Relaxed surfaces of UIr2Si2 (P4/nmm)

Miller indices refer to the conventional cell with roughly a = 4.1 Å, c = 9.8 Å. A slab's termination, or an adsorbate's site, needn't be the most stable one. Unless it was free, the lattice is the bulk crystal's, which may come from another functional.

A (112) slab with N added as an adsorbate (24 Ir, 1 N, 24 Si and 12 U atoms, net moment 0.3 μB), relaxed in RPBE with the first 36 atoms held:
61
Lattice="11.6968 0 0 5.7809 11.5273 0 0 0 21.6706" pbc="T T F"
Si 8.818 7.612 6.548
Si 14.666 7.612 6.548
Si 7.071 11.367 6.776
Si 10.53 11.36 6.798
Si 12.919 11.367 6.776
Si 16.378 11.36 6.798
Ir 3.023 1.538 6.938
Ir 8.871 1.538 6.938
U 5.921 2.77 7.237
U 11.769 2.77 7.237
Ir 4.398 5.833 7.196
Ir 7.419 5.815 7.196
Ir 10.247 5.833 7.196
Ir 13.268 5.815 7.196
U 5.901 8.546 7.188
U 11.749 8.546 7.188
Si 2.997 3.847 7.555
Si 8.846 3.847 7.555
Ir 8.798 9.753 7.566
Ir 14.647 9.753 7.566
Ir 0.102 0.172 8.978
Ir 5.95 0.172 8.978
Si 5.911 5.971 8.994
Si 11.76 5.971 8.994
U 3.014 1.171 9.555
U 8.863 1.171 9.555
Ir 4.464 4.093 9.583
Ir 7.387 4.102 9.587
Ir 10.312 4.093 9.583
Ir 13.235 4.102 9.587
U 8.836 7.024 9.616
U 14.685 7.024 9.616
Si 10.272 9.844 9.568
Si 16.12 9.844 9.568
Si 7.36 9.879 9.603
Si 13.208 9.879 9.603
Si 5.932 2.211 10.199
Si 11.79 2.224 10.18
Ir 5.909 8.01 10.19
Ir 11.729 8.003 10.258
Si 8.853 4.314 11.606
Si 3.005 4.391 11.61
Ir 14.746 9.961 11.587
Ir 8.793 10.089 11.559
U 5.946 5.406 11.948
U 11.766 5.411 11.93
Ir 1.598 2.416 11.986
Ir 4.435 2.439 11.996
Ir 7.454 2.351 11.988
Ir 10.285 2.365 11.981
U 5.9 11.214 12.006
U 11.719 11.132 12.075
Ir 8.842 6.602 12.266
Ir 14.701 6.705 12.258
Si 7.174 8.384 12.332
Si 10.402 8.42 12.34
Si 13.014 8.391 12.317
Si 4.766 8.37 12.405
Si 8.881 0.567 12.625
Si 3.035 0.662 12.667
N 11.734 9.243 13.257

A (112) slab with O added as an adsorbate (24 Ir, 1 O, 24 Si and 12 U atoms, net moment 0.1 μB), relaxed in RPBE with the first 36 atoms held:
61
Lattice="11.6968 0 0 5.7809 11.5273 0 0 0 21.6706" pbc="T T F"
Si 8.818 7.612 6.548
Si 14.666 7.612 6.548
Si 7.071 11.367 6.776
Si 10.53 11.36 6.798
Si 12.919 11.367 6.776
Si 16.378 11.36 6.798
Ir 3.023 1.538 6.938
Ir 8.871 1.538 6.938
U 5.921 2.77 7.237
U 11.769 2.77 7.237
Ir 4.398 5.833 7.196
Ir 7.419 5.815 7.196
Ir 10.247 5.833 7.196
Ir 13.268 5.815 7.196
U 5.901 8.546 7.188
U 11.749 8.546 7.188
Si 2.997 3.847 7.555
Si 8.846 3.847 7.555
Ir 8.798 9.753 7.566
Ir 14.647 9.753 7.566
Ir 0.102 0.172 8.978
Ir 5.95 0.172 8.978
Si 5.911 5.971 8.994
Si 11.76 5.971 8.994
U 3.014 1.171 9.555
U 8.863 1.171 9.555
Ir 4.464 4.093 9.583
Ir 7.387 4.102 9.587
Ir 10.312 4.093 9.583
Ir 13.235 4.102 9.587
U 8.836 7.024 9.616
U 14.685 7.024 9.616
Si 10.272 9.844 9.568
Si 16.12 9.844 9.568
Si 7.36 9.879 9.603
Si 13.208 9.879 9.603
Si 5.936 2.222 10.183
Si 11.786 2.22 10.186
Ir 11.744 8.009 10.188
Ir 5.905 8.007 10.266
Si 3.006 4.358 11.606
Si 8.85 4.351 11.607
Ir 8.869 10.029 11.591
Ir 14.649 10.023 11.594
U 5.93 5.388 11.931
U 11.776 5.396 11.943
Ir 1.603 2.387 11.988
Ir 4.434 2.404 11.986
Ir 7.449 2.38 11.984
Ir 10.28 2.398 11.988
U 5.887 11.213 12.023
U 11.733 11.201 12
Ir 8.836 6.644 12.27
Ir 14.674 6.654 12.267
Si 4.606 8.396 12.29
Si 7.22 8.399 12.278
Si 12.957 8.375 12.349
Si 10.55 8.371 12.379
Si 3.034 0.619 12.651
Si 8.878 0.613 12.653
O 5.916 9.001 13.341

A (112) slab with O added as an adsorbate (24 Ir, 1 O, 24 Si and 12 U atoms, net moment 1.5 μB), relaxed in RPBE with the first 36 atoms held:
61
Lattice="11.6968 0 0 5.7809 11.5273 0 0 0 21.6706" pbc="T T F"
Si 8.818 7.612 6.548
Si 14.666 7.612 6.548
Si 7.071 11.367 6.776
Si 10.53 11.36 6.798
Si 12.919 11.367 6.776
Si 16.378 11.36 6.798
Ir 3.023 1.538 6.938
Ir 8.871 1.538 6.938
U 5.921 2.77 7.237
U 11.769 2.77 7.237
Ir 4.398 5.833 7.196
Ir 7.419 5.815 7.196
Ir 10.247 5.833 7.196
Ir 13.268 5.815 7.196
U 5.901 8.546 7.188
U 11.749 8.546 7.188
Si 2.997 3.847 7.555
Si 8.846 3.847 7.555
Ir 8.798 9.753 7.566
Ir 14.647 9.753 7.566
Ir 0.102 0.172 8.978
Ir 5.95 0.172 8.978
Si 5.911 5.971 8.994
Si 11.76 5.971 8.994
U 3.014 1.171 9.555
U 8.863 1.171 9.555
Ir 4.464 4.093 9.583
Ir 7.387 4.102 9.587
Ir 10.312 4.093 9.583
Ir 13.235 4.102 9.587
U 8.836 7.024 9.616
U 14.685 7.024 9.616
Si 10.272 9.844 9.568
Si 16.12 9.844 9.568
Si 7.36 9.879 9.603
Si 13.208 9.879 9.603
Ir 5.9 8.028 10.142
Si 5.935 2.225 10.169
Si 11.785 2.221 10.179
Ir 11.75 8.021 10.171
Si 2.999 4.362 11.595
Si 8.858 4.367 11.596
Ir 8.839 9.975 11.604
Ir 14.668 9.979 11.603
Ir 7.467 2.35 11.947
U 11.777 5.415 11.942
Ir 1.602 2.369 11.974
Ir 4.416 2.365 11.951
Ir 10.281 2.391 11.975
U 5.882 11.196 11.999
U 11.732 11.188 11.986
U 5.922 5.409 12.122
Ir 8.839 6.693 12.208
Ir 14.677 6.687 12.205
Si 4.714 8.39 12.326
Si 7.097 8.384 12.311
Si 10.57 8.373 12.374
Si 12.943 8.37 12.361
Si 3.021 0.581 12.632
Si 8.892 0.586 12.632
O 5.909 5.147 13.911

A (112) slab (24 Ir, 24 Si and 12 U atoms), relaxed in RPBE with the first 36 atoms held:
60
Lattice="11.6968 0 0 5.7809 11.5273 0 0 0 21.6706" pbc="T T F"
Si 8.818 7.612 6.548
Si 14.666 7.612 6.548
Si 7.071 11.367 6.776
Si 10.53 11.36 6.798
Si 12.919 11.367 6.776
Si 16.378 11.36 6.798
Ir 3.023 1.538 6.938
Ir 8.871 1.538 6.938
U 5.921 2.77 7.237
U 11.769 2.77 7.237
Ir 4.398 5.833 7.196
Ir 7.419 5.815 7.196
Ir 10.247 5.833 7.196
Ir 13.268 5.815 7.196
U 5.901 8.546 7.188
U 11.749 8.546 7.188
Si 2.997 3.847 7.555
Si 8.846 3.847 7.555
Ir 8.798 9.753 7.566
Ir 14.647 9.753 7.566
Ir 0.102 0.172 8.978
Ir 5.95 0.172 8.978
Si 5.911 5.971 8.994
Si 11.76 5.971 8.994
U 3.014 1.171 9.555
U 8.863 1.171 9.555
Ir 4.464 4.093 9.583
Ir 7.387 4.102 9.587
Ir 10.312 4.093 9.583
Ir 13.235 4.102 9.587
U 8.836 7.024 9.616
U 14.685 7.024 9.616
Si 10.272 9.844 9.568
Si 16.12 9.844 9.568
Si 7.36 9.879 9.603
Si 13.208 9.879 9.603
Si 5.936 2.221 10.181
Si 11.784 2.221 10.183
Ir 5.898 8.021 10.164
Ir 11.748 8.02 10.171
Si 3.004 4.347 11.618
Si 8.852 4.35 11.619
Ir 8.833 9.967 11.604
Ir 14.677 9.971 11.603
U 5.925 5.414 11.932
U 11.775 5.413 11.933
Ir 1.605 2.359 11.975
Ir 4.429 2.379 11.977
Ir 7.453 2.362 11.975
Ir 10.277 2.381 11.978
U 5.882 11.174 11.985
U 11.731 11.179 11.986
Ir 8.834 6.659 12.232
Ir 14.677 6.655 12.232
Si 7.098 8.352 12.345
Si 4.712 8.351 12.367
Si 10.565 8.354 12.377
Si 12.949 8.355 12.357
Si 3.032 0.579 12.625
Si 8.881 0.582 12.626
